Relaxed structures from a DFT study of interstitial Ga in Si (Fd-3m)

They can include metastable forms and reference structures, such as a clean host or a free molecule. Learned potentials proposed many of the starting structures, and made any amorphous part.

A periodic cell (GaSi256, charge +1), relaxed in HSE06:
257
Lattice="-10.8781 10.8781 10.8781 10.8781 -10.8781 10.8781 10.8781 10.8781 -10.8781" pbc="T T T"
Si 8.154 8.155 -5.436
Si 9.518 4.075 -4.076
Si 6.795 6.796 -4.076
Si 12.233 6.773 -4.053
Si 9.504 9.505 -4.058
Si 6.772 12.234 -4.053
Si 10.879 2.716 -2.718
Si 8.161 5.439 -2.72
Si 13.602 5.423 -2.704
Si 5.439 8.162 -2.72
Si 10.882 8.153 -2.709
Si 2.716 10.88 -2.718
Si 8.152 10.883 -2.709
Si 5.422 13.603 -2.704
Si 9.519 1.358 -1.359
Si 6.803 4.08 -1.361
Si 12.236 4.07 -1.351
Si 4.08 6.803 -1.361
Si 9.518 6.795 -1.355
Si 1.358 9.52 -1.359
Si 6.795 9.518 -1.355
Si 4.07 12.237 -1.351
Si 2.793 2.794 -0.075
Si 5.449 0.004 -0.005
Si 10.877 0 0.001
Si 8.162 2.721 -0.001
Si 13.597 2.714 0.005
Si 10.879 5.437 0.003
Si 0.004 5.45 -0.006
Si 5.454 5.455 -0.005
Si 2.72 8.163 -0.002
Si 8.163 8.163 0
Si -0.001 10.878 0.001
Si 5.436 10.88 0.003
Si 2.714 13.597 0.005
Si 1.438 1.438 1.281
Si 17.654 1.373 1.346
Si 1.372 17.655 1.346
Si 9.519 -1.358 1.361
Si 6.804 1.361 1.359
Si 12.236 1.358 1.361
Si 4.104 4.105 1.363
Si 9.519 4.079 1.361
Si 14.952 4.083 1.359
Si 1.36 6.805 1.359
Si 6.807 6.808 1.361
Si 12.236 6.799 1.361
Si -1.359 9.52 1.361
Si 4.078 9.52 1.361
Si 9.519 9.52 1.361
Si 1.357 12.237 1.361
Si 6.799 12.236 1.361
Si 4.082 14.953 1.359
Si 5.449 -2.725 2.724
Si 10.877 -2.719 2.719
Ga -0.001 0 2.72
Si 2.775 0 2.719
Si 8.161 0 2.719
Si 13.594 0 2.719
Si 18.979 0 2.719
Si 5.449 2.725 2.715
Si 10.877 2.719 2.719
Si 16.306 2.725 2.724
Si -0.001 2.776 2.719
Si -2.726 5.45 2.724
Si 8.161 5.441 2.718
Si 13.594 5.441 2.721
Si 2.724 5.45 2.715
Si -0.001 8.161 2.719
Si 5.44 8.162 2.718
Si 10.877 8.159 2.719
Si -2.719 10.878 2.719
Si 2.718 10.878 2.719
Si 8.159 10.878 2.719
Si -0.001 13.595 2.719
Si 5.44 13.594 2.721
Si 2.724 16.306 2.724
Si -0.001 18.98 2.719
Si 9.519 -4.079 4.078
Si 6.805 -1.361 4.08
Si 12.236 -1.358 4.078
Si 17.654 -1.373 4.092
Si 4.1 1.373 4.092
Si 9.519 1.358 4.078
Si 14.95 1.361 4.08
Si 1.372 4.101 4.092
Si 6.803 4.083 4.079
Si 12.236 4.079 4.078
Si -1.361 6.805 4.08
Si 4.082 6.804 4.079
Si 9.519 6.799 4.078
Si -4.079 9.519 4.078
Si 1.357 9.52 4.077
Si 6.799 9.52 4.078
Si -1.359 12.237 4.078
Si 4.078 12.237 4.078
Si 1.36 14.951 4.08
Si -1.374 17.655 4.092
Si 1.438 -1.439 4.158
Si -1.44 1.439 4.158
Si 10.879 -5.437 5.436
Si 8.162 -2.721 5.44
Si 13.597 -2.714 5.434
Si 5.449 -0.004 5.444
Si 10.877 0 5.438
Si 16.306 0.004 5.444
Si 2.722 2.723 5.442
Si 8.158 2.714 5.434
Si 13.593 2.721 5.44
Si -0.005 5.45 5.444
Si 5.438 5.439 5.436
Si 10.876 5.437 5.436
Si -2.722 8.162 5.44
Si 2.714 8.159 5.434
Si 8.156 8.157 5.435
Si -5.438 10.879 5.436
Si -0.001 10.878 5.438
Si 5.436 10.877 5.436
Si -2.715 13.597 5.434
Si 2.72 13.594 5.44
Si 0.004 16.306 5.444
Si 2.794 -2.795 5.514
Si -0.001 0 5.496
Si -2.796 2.795 5.514
Si 9.518 -6.795 6.794
Si 6.802 -4.08 6.8
Si 12.236 -4.07 6.79
Si 4.105 -1.356 6.825
Si 9.519 -1.358 6.798
Si 14.952 -1.36 6.802
Si 1.372 1.373 6.82
Si 6.803 1.36 6.802
Si 12.236 1.358 6.798
Si -1.356 4.105 6.825
Si 4.082 4.083 6.802
Si 9.519 4.07 6.79
Si 14.952 4.08 6.8
Si -4.081 6.803 6.8
Si 1.359 6.804 6.802
Si 6.797 6.798 6.794
Si 12.237 6.795 6.794
Si -6.796 9.518 6.794
Si -1.359 9.519 6.798
Si 4.07 9.519 6.79
Si 9.517 9.517 6.792
Si -4.071 12.237 6.79
Si 1.358 12.237 6.798
Si 6.795 12.238 6.794
Si 4.08 14.953 6.8
Si 13.602 -5.423 8.143
Si 8.153 5.423 8.142
Si 5.422 8.153 8.142
Si 10.873 8.153 8.147
Si 8.152 10.874 8.147
Si -5.424 13.603 8.142
Si 8.161 -5.439 8.158
Si 5.454 -2.725 8.175
Si 10.879 -2.716 8.156
Si 2.724 -0.005 8.169
Si 8.161 -0.001 8.161
Si -0.005 2.725 8.169
Si 5.438 2.716 8.158
Si 10.876 2.716 8.156
Si 2.715 5.438 8.158
Si 13.594 5.439 8.159
Si -2.725 5.455 8.174
Si -5.44 8.162 8.159
Si -0.002 8.162 8.161
Si -2.717 10.879 8.157
Si 2.716 10.877 8.156
Si 5.439 13.594 8.159
Si 6.795 -6.795 9.515
Si 12.233 -6.773 9.492
Si 4.08 -4.08 9.523
Si 9.518 -4.074 9.515
Si 1.36 -1.361 9.524
Si 6.807 -1.359 9.527
Si -1.361 1.361 9.525
Si 4.082 1.36 9.523
Si 9.519 1.359 9.519
Si -4.081 4.08 9.523
Si 1.359 4.083 9.523
Si 6.797 4.075 9.517
Si 12.237 4.074 9.514
Si -6.796 6.795 9.515
Si -1.36 6.808 9.527
Si 4.074 6.797 9.517
Si 9.521 6.773 9.492
Si -4.075 9.518 9.515
Si 1.358 9.52 9.519
Si 6.772 9.522 9.492
Si -6.774 12.234 9.492
Si 4.074 12.238 9.515
Si 8.083 8.084 10.803
Si 8.154 -8.155 10.874
Si 5.439 -5.439 10.881
Si 2.72 -2.721 10.882
Si 8.163 -2.719 10.883
Si -0.001 0 10.881
Si 5.44 -0.001 10.881
Si -2.722 2.721 10.882
Si 2.714 2.714 10.878
Si 8.156 2.716 10.877
Si -5.44 5.439 10.881
Si -0.002 5.441 10.881
Si 5.422 5.423 10.873
Si 10.873 5.428 10.872
Si -8.156 8.155 10.874
Si -2.72 8.164 10.883
Si 2.715 8.157 10.877
Si 5.427 10.874 10.872
Si 9.504 -6.777 12.224
Si 6.795 -4.074 12.238
Si 4.078 -1.358 12.239
Si 1.357 1.358 12.239
Si 6.798 1.359 12.239
Si -1.359 4.079 12.239
Si 4.07 4.07 12.239
Si 9.517 4.073 12.237
Si -4.075 6.795 12.238
Si 1.358 6.799 12.239
Si 6.772 6.773 12.241
Si 9.439 9.44 12.159
Si -6.778 9.505 12.225
Si 4.072 9.517 12.237
Si 5.436 -2.716 13.599
Si 2.718 0 13.598
Si -0.001 2.719 13.598
Si 5.436 2.716 13.596
Si -2.717 5.437 13.599
Si 2.716 5.437 13.596
Si 8.152 5.428 13.593
Si 5.427 8.153 13.593
Si 6.772 -6.773 14.953
Si 4.07 -4.07 14.956
Si 1.357 -1.358 14.956
Si -1.359 1.358 14.956
Si 4.078 1.358 14.956
Si -4.071 4.07 14.956
Si 1.358 4.079 14.956
Si 6.794 4.074 14.957
Si -6.774 6.773 14.953
Si 4.074 6.795 14.957
Si 5.422 -5.423 16.322
Si 2.714 -2.714 16.317
Si -0.001 0 16.314
Si -2.715 2.715 16.316
Si 2.72 2.721 16.313
Si -5.424 5.423 16.322
Si 5.439 5.439 16.314
Si 1.36 1.361 17.67
Si 4.08 4.08 17.672
Si 2.724 0.004 19.026
Si 0.004 2.725 19.026
Si 1.372 -1.373 20.374
Si -1.374 1.373 20.374
Si -0.001 0 21.699

A periodic cell (GaSi256, charge +1), relaxed in DD-r2SCAN (8.5% exact exchange):
257
Lattice="-10.8755 10.8755 10.8755 10.8755 -10.8755 10.8755 10.8755 10.8755 -10.8755" pbc="T T T"
Si 8.152 8.153 -5.433
Si 9.515 4.074 -4.074
Si 6.793 6.794 -4.074
Si 12.231 6.773 -4.053
Si 4.073 9.516 -4.074
Si 9.502 9.503 -4.056
Si 6.772 12.232 -4.053
Si 10.876 2.716 -2.716
Si 16.313 2.716 -2.718
Si 8.159 5.438 -2.719
Si 13.599 5.423 -2.703
Si 5.437 8.16 -2.719
Si 10.879 8.151 -2.708
Si 2.715 10.877 -2.716
Si 8.151 10.88 -2.708
Si 5.422 13.6 -2.703
Si 9.516 1.358 -1.358
Si 6.801 4.08 -1.36
Si 12.233 4.07 -1.35
Si 4.079 6.802 -1.36
Si 9.515 6.794 -1.354
Si 1.357 9.517 -1.358
Si 6.793 9.516 -1.354
Si 4.069 12.234 -1.35
Si 2.789 2.79 -0.07
Si 5.447 0.005 -0.005
Si 10.875 0 0.002
Si 8.16 2.72 -0.001
Si 13.593 2.714 0.006
Si 0.004 5.448 -0.005
Si 10.876 5.436 0.004
Si 5.452 5.453 -0.004
Si 2.72 8.161 -0.001
Si 8.161 8.162 0.001
Si -0.001 10.876 0.002
Si 5.435 10.877 0.004
Si 2.713 13.594 0.006
Si 1.432 1.433 1.287
Si 17.651 1.372 1.347
Si 1.372 17.651 1.347
Si 9.517 -1.358 1.362
Si 14.947 -1.36 1.359
Si 6.803 1.361 1.359
Si 12.233 1.358 1.362
Si 4.102 4.103 1.364
Si 9.516 4.078 1.362
Si 14.949 4.082 1.36
Si 1.36 6.804 1.359
Si 6.805 6.806 1.361
Si 12.233 6.798 1.361
Si -1.359 9.518 1.362
Si 4.077 9.517 1.361
Si 9.517 9.518 1.361
Si 1.357 12.234 1.362
Si 6.797 12.234 1.361
Si -1.361 14.948 1.359
Si 4.081 14.949 1.36
Si 5.447 -2.724 2.724
Si 10.875 -2.718 2.72
Ga -0.001 0 2.719
Si 2.774 0 2.72
Si 8.159 0 2.72
Si 13.591 0 2.72
Si 18.975 0 2.719
Si 5.447 2.724 2.715
Si 10.875 2.718 2.72
Si 16.302 2.724 2.724
Si -0.001 2.775 2.72
Si -2.725 5.448 2.724
Si 2.724 5.448 2.715
Si 8.159 5.44 2.718
Si 13.591 5.44 2.721
Si -0.001 8.16 2.72
Si 5.439 8.16 2.718
Si 10.875 8.158 2.72
Si -2.719 10.876 2.72
Si 2.717 10.876 2.72
Si 8.157 10.876 2.72
Si -0.001 13.592 2.72
Si 5.439 13.592 2.721
Si 2.724 16.303 2.724
Si -0.001 18.976 2.72
Si 9.516 -4.078 4.078
Si 6.803 -1.36 4.08
Si 12.233 -1.358 4.078
Si 17.651 -1.372 4.092
Si 4.099 1.372 4.092
Si 9.517 1.358 4.078
Si 14.947 1.361 4.08
Si 1.372 4.1 4.092
Si 6.801 4.082 4.079
Si 12.233 4.078 4.078
Si -1.361 6.804 4.08
Si 4.081 6.802 4.079
Si 9.517 6.798 4.078
Si -4.079 9.517 4.078
Si 1.357 9.518 4.078
Si 6.797 9.517 4.078
Si -1.359 12.234 4.078
Si 4.077 12.234 4.078
Si 1.36 14.948 4.08
Si -1.373 17.651 4.092
Si 1.432 -1.432 4.152
Si -1.433 1.432 4.152
Si 10.876 -5.436 5.436
Si 16.313 -5.437 5.435
Si 8.16 -2.72 5.44
Si 13.593 -2.714 5.434
Si 5.447 -0.004 5.444
Si 10.875 0 5.438
Si 16.302 0.005 5.444
Si 2.722 2.723 5.442
Si 8.156 2.714 5.434
Si 13.59 2.72 5.44
Si -0.005 5.448 5.444
Si 5.437 5.437 5.435
Si 10.873 5.436 5.436
Si -2.721 8.161 5.44
Si 2.713 8.157 5.434
Si 8.154 8.155 5.435
Si -5.436 10.877 5.436
Si -0.001 10.876 5.438
Si 5.435 10.874 5.435
Si -2.715 13.594 5.434
Si 2.72 13.591 5.44
Si 0.004 16.303 5.444
Si 2.789 -2.789 5.509
Si -0.001 0 5.495
Si -2.79 2.79 5.509
Si 9.515 -6.794 6.793
Si 6.801 -4.079 6.799
Si 12.233 -4.07 6.79
Si 4.102 -1.356 6.822
Si 9.516 -1.358 6.798
Si 1.372 1.372 6.819
Si 6.801 1.359 6.801
Si 12.233 1.358 6.798
Si -1.357 4.103 6.822
Si 4.081 4.082 6.801
Si 9.516 4.07 6.79
Si 14.949 4.08 6.799
Si -4.08 6.802 6.799
Si 1.359 6.802 6.801
Si 6.795 6.796 6.794
Si 12.234 6.794 6.793
Si -6.794 9.516 6.793
Si -1.359 9.517 6.798
Si 4.069 9.517 6.79
Si 9.514 9.515 6.792
Si -4.071 12.234 6.79
Si 1.357 12.234 6.798
Si 6.793 12.235 6.793
Si 4.079 14.95 6.799
Si 13.599 -5.422 8.142
Si 8.151 5.423 8.142
Si 5.422 8.152 8.142
Si 10.87 8.151 8.147
Si 8.151 10.871 8.147
Si -5.423 13.6 8.142
Si 8.159 -5.438 8.158
Si 5.452 -2.724 8.172
Si 10.876 -2.716 8.155
Si 2.724 -0.004 8.168
Si 8.159 -0.001 8.159
Si -0.005 2.724 8.168
Si 5.437 2.716 8.157
Si 10.873 2.716 8.155
Si 2.715 5.437 8.157
Si 13.591 5.438 8.158
Si -2.725 5.453 8.172
Si -5.439 8.16 8.158
Si -0.002 8.16 8.159
Si -2.717 10.877 8.155
Si 2.715 10.874 8.155
Si 6.793 -6.794 9.514
Si 12.231 -6.773 9.492
Si 4.079 -4.079 9.521
Si 9.515 -4.074 9.513
Si 1.36 -1.36 9.523
Si 6.805 -1.358 9.525
Si -1.361 1.361 9.523
Si 4.081 1.359 9.521
Si 9.517 1.358 9.517
Si -4.08 4.08 9.521
Si 1.359 4.082 9.521
Si 6.795 4.074 9.516
Si 12.234 4.074 9.513
Si -6.795 6.794 9.514
Si -1.359 6.806 9.525
Si 4.073 6.796 9.516
Si 9.519 6.773 9.492
Si -4.074 9.516 9.513
Si 1.358 9.518 9.517
Si 6.772 9.52 9.492
Si -6.773 12.232 9.492
Si 4.073 12.235 9.513
Si 8.085 8.086 10.806
Si 8.152 -8.153 10.873
Si 5.438 -5.438 10.879
Si 2.72 -2.72 10.88
Si 8.161 -2.718 10.881
Si -0.001 0 10.879
Si 5.439 -0.001 10.879
Si -2.721 2.721 10.88
Si 2.713 2.714 10.877
Si 8.154 2.715 10.875
Si -5.439 5.438 10.879
Si -0.002 5.44 10.879
Si 5.422 5.423 10.871
Si 10.87 5.427 10.871
Si -8.154 8.153 10.873
Si -2.719 8.162 10.881
Si 2.714 8.155 10.875
Si 5.427 10.871 10.871
Si 9.503 -6.775 12.223
Si 6.793 -4.074 12.236
Si 4.077 -1.358 12.237
Si 1.357 1.358 12.237
Si 6.797 1.358 12.237
Si -1.359 4.078 12.237
Si 4.069 4.07 12.237
Si -4.074 6.794 12.236
Si 1.358 6.798 12.237
Si 6.772 6.773 12.239
Si 9.442 9.443 12.163
Si -6.776 9.503 12.223
Si 5.435 -2.716 13.597
Si 2.717 0 13.595
Si -0.001 2.718 13.595
Si 5.435 2.716 13.594
Si -2.717 5.436 13.597
Si 2.715 5.436 13.594
Si 8.15 5.427 13.591
Si 5.427 8.151 13.591
Si 6.772 -6.773 14.951
Si 4.069 -4.07 14.954
Si 1.357 -1.358 14.953
Si -1.359 1.358 14.953
Si 4.077 1.358 14.954
Si -4.071 4.07 14.954
Si 1.357 4.078 14.954
Si 6.793 4.074 14.955
Si -6.773 6.773 14.951
Si 4.073 6.794 14.955
Si 5.422 -5.423 16.319
Si 2.713 -2.714 16.314
Si -0.001 0 16.311
Si -2.715 2.714 16.314
Si 2.72 2.721 16.31
Si -5.423 5.423 16.319
Si 1.36 1.361 17.667
Si 4.079 4.08 17.669
Si 2.724 0.005 19.023
Si 0.004 2.724 19.022
Si 1.372 -1.372 20.371
Si -1.373 1.373 20.371
Si -0.001 0 21.696

A periodic cell (GaSi256, charge +1), relaxed in r2SCAN:
257
Lattice="-10.8885 10.8885 10.8885 10.8885 -10.8885 10.8885 10.8885 10.8885 -10.8885" pbc="T T T"
Si 8.162 8.163 -5.44
Si 9.527 4.079 -4.079
Si 6.801 6.802 -4.079
Si 12.245 6.781 -4.058
Si 4.078 9.528 -4.079
Si 9.514 9.515 -4.061
Si 6.78 12.246 -4.058
Si 10.889 2.719 -2.719
Si 16.332 2.719 -2.721
Si 8.169 5.445 -2.722
Si 13.615 5.429 -2.706
Si 5.444 8.17 -2.722
Si 10.892 8.161 -2.711
Si 2.718 10.89 -2.719
Si 8.16 10.893 -2.711
Si 5.429 13.616 -2.707
Si 9.528 1.36 -1.36
Si 6.809 4.084 -1.361
Si 12.248 4.075 -1.352
Si 4.084 6.81 -1.361
Si 9.527 6.802 -1.356
Si 1.359 9.529 -1.36
Si 6.801 9.528 -1.356
Si 4.074 12.249 -1.352
Si 2.791 2.792 -0.069
Si 5.454 0.005 -0.005
Si 10.888 0 0.002
Si 8.17 2.724 -0.001
Si 13.61 2.718 0.005
Si 10.889 5.442 0.004
Si 0.004 5.455 -0.005
Si 5.458 5.459 -0.004
Si 2.723 8.17 -0.001
Si 8.17 8.171 0.001
Si -0.001 10.889 0.002
Si 5.442 10.89 0.004
Si 2.717 13.61 0.005
Si 1.432 1.433 1.29
Si 17.671 1.374 1.349
Si 1.373 17.672 1.349
Si 9.528 -1.359 1.363
Si 14.965 -1.362 1.361
Si 6.811 1.362 1.361
Si 12.248 1.36 1.363
Si 4.107 4.108 1.365
Si 9.528 4.083 1.363
Si 14.966 4.087 1.362
Si 1.361 6.812 1.361
Si 6.813 6.814 1.363
Si 12.248 6.806 1.363
Si -1.36 9.529 1.363
Si 4.082 9.529 1.363
Si 9.528 9.529 1.363
Si 1.359 12.248 1.363
Si 6.805 12.248 1.363
Si -1.363 14.966 1.361
Si 4.086 14.967 1.362
Si 5.454 -2.727 2.727
Si 10.888 -2.721 2.723
Ga -0.001 0 2.722
Si 2.778 0 2.723
Si 8.168 0 2.723
Si 13.607 0 2.723
Si 18.998 0 2.723
Si 5.454 2.728 2.718
Si 10.888 2.721 2.723
Si 16.322 2.728 2.727
Si -0.001 2.779 2.723
Si 8.169 5.446 2.721
Si 13.607 5.446 2.724
Si -2.728 5.455 2.727
Si 2.727 5.455 2.718
Si -0.001 8.169 2.723
Si 5.446 8.169 2.721
Si 10.888 8.167 2.723
Si -2.722 10.889 2.723
Si 2.721 10.889 2.723
Si 8.166 10.889 2.723
Si -0.001 13.608 2.723
Si 5.446 13.608 2.724
Si 2.727 16.322 2.727
Si -0.001 18.998 2.723
Si 9.528 -4.083 4.083
Si 6.811 -1.362 4.085
Si 12.248 -1.359 4.082
Si 17.671 -1.374 4.097
Si 4.104 1.374 4.097
Si 9.528 1.36 4.082
Si 14.965 1.362 4.085
Si 1.373 4.105 4.097
Si 6.809 4.087 4.084
Si 12.248 4.083 4.083
Si -1.363 6.812 4.085
Si 4.086 6.81 4.084
Si 9.528 6.806 4.083
Si -4.083 9.529 4.083
Si 1.359 9.529 4.082
Si 6.805 9.529 4.083
Si -1.36 12.248 4.083
Si 4.082 12.249 4.083
Si 1.361 14.966 4.085
Si -1.375 17.672 4.097
Si 1.432 -1.433 4.156
Si -1.433 1.433 4.155
Si 10.889 -5.442 5.442
Si 16.332 -5.444 5.442
Si 8.17 -2.723 5.447
Si 13.61 -2.717 5.44
Si 10.888 0 5.444
Si 2.725 2.726 5.449
Si 8.166 2.717 5.44
Si 13.606 2.724 5.446
Si 5.443 5.444 5.442
Si 10.886 5.442 5.442
Si -2.724 8.17 5.446
Si 2.717 8.167 5.44
Si 8.164 8.165 5.441
Si -5.443 10.89 5.442
Si -0.001 10.889 5.444
Si 5.441 10.887 5.442
Si -2.718 13.61 5.44
Si 2.723 13.607 5.446
Si 2.791 -2.792 5.515
Si -0.001 0 5.501
Si 5.454 -0.004 5.45
Si 16.322 0.005 5.45
Si -2.793 2.792 5.515
Si -0.005 5.455 5.45
Si 0.004 16.322 5.45
Si 9.527 -6.802 6.801
Si 6.809 -4.084 6.807
Si 12.248 -4.075 6.798
Si 4.107 -1.358 6.83
Si 9.528 -1.36 6.806
Si 1.373 1.374 6.828
Si 6.809 1.361 6.81
Si 12.248 1.36 6.806
Si -1.358 4.108 6.83
Si 4.086 4.086 6.809
Si 9.528 4.075 6.798
Si 14.967 4.084 6.807
Si -4.085 6.81 6.807
Si 1.36 6.81 6.809
Si 6.804 6.804 6.802
Si 12.249 6.802 6.801
Si -6.803 9.528 6.801
Si -1.36 9.529 6.806
Si 4.074 9.528 6.798
Si 9.526 9.527 6.8
Si -4.076 12.249 6.798
Si 1.359 12.249 6.806
Si 6.801 12.25 6.801
Si 4.084 14.967 6.807
Si 8.169 -5.444 8.167
Si 13.615 -5.429 8.152
Si 5.458 -2.727 8.182
Si 10.889 -2.719 8.165
Si 2.727 -0.004 8.178
Si 8.169 -0.001 8.169
Si -0.005 2.728 8.177
Si 5.443 2.719 8.167
Si 10.886 2.719 8.165
Si 2.718 5.444 8.167
Si 8.161 5.429 8.152
Si 13.607 5.445 8.167
Si -2.728 5.459 8.182
Si -5.445 8.17 8.168
Si -0.002 8.169 8.169
Si 5.429 8.161 8.152
Si 10.883 8.161 8.157
Si -2.72 10.89 8.165
Si 2.718 10.887 8.165
Si 8.16 10.884 8.157
Si -5.43 13.616 8.152
Si 6.801 -6.802 9.525
Si 12.245 -6.781 9.504
Si 4.084 -4.084 9.533
Si 9.527 -4.078 9.525
Si 1.361 -1.362 9.534
Si 6.813 -1.36 9.536
Si -1.363 1.362 9.534
Si 4.086 1.361 9.533
Si 9.528 1.36 9.529
Si -4.085 4.084 9.533
Si 1.36 4.087 9.533
Si 6.803 4.079 9.527
Si 12.249 4.079 9.525
Si -6.803 6.802 9.525
Si -1.361 6.814 9.536
Si 4.078 6.804 9.527
Si 9.53 6.781 9.504
Si -4.079 9.528 9.525
Si 1.359 9.529 9.529
Si 6.78 9.531 9.504
Si -6.782 12.246 9.504
Si 4.078 12.25 9.525
Si 8.096 8.096 10.819
Si 8.162 -8.163 10.885
Si 5.444 -5.444 10.892
Si 2.723 -2.723 10.893
Si 8.17 -2.722 10.894
Si -0.001 0 10.892
Si 5.446 -0.001 10.892
Si -2.724 2.724 10.893
Si 2.717 2.717 10.89
Si 8.164 2.718 10.888
Si -5.445 5.445 10.892
Si -0.002 5.446 10.892
Si 5.429 5.429 10.884
Si 10.883 5.434 10.884
Si -8.163 8.163 10.886
Si -2.722 8.171 10.894
Si 2.718 8.165 10.888
Si 5.433 10.884 10.884
Si 9.514 -6.783 12.237
Si -6.784 9.515 12.237
Si 9.455 9.456 12.178
Si 6.801 -4.078 12.25
Si 4.082 -1.36 12.251
Si 1.359 1.36 12.252
Si 6.805 1.36 12.252
Si -1.36 4.083 12.251
Si 4.074 4.075 12.251
Si -4.079 6.802 12.25
Si 1.359 6.806 12.252
Si 6.78 6.781 12.254
Si 5.442 -2.719 13.613
Si 2.721 0 13.611
Si -0.001 2.721 13.611
Si 5.441 2.719 13.61
Si -2.72 5.442 13.613
Si 2.718 5.442 13.61
Si 8.16 5.434 13.607
Si 5.433 8.161 13.607
Si 6.78 -6.781 14.969
Si 4.074 -4.075 14.971
Si 1.359 -1.359 14.971
Si -1.36 1.36 14.971
Si 4.082 1.36 14.971
Si -4.076 4.075 14.971
Si 1.359 4.083 14.971
Si 6.801 4.079 14.972
Si -6.782 6.781 14.969
Si 4.078 6.802 14.972
Si 5.429 -5.429 16.339
Si 2.717 -2.717 16.333
Si -0.001 0 16.331
Si -2.718 2.718 16.333
Si 2.723 2.724 16.33
Si -5.43 5.429 16.339
Si 1.361 1.362 17.688
Si 4.084 4.084 17.69
Si 2.727 0.005 19.045
Si 0.004 2.728 19.045
Si 1.373 -1.374 20.395
Si -1.375 1.374 20.395
Si -0.001 0 21.721
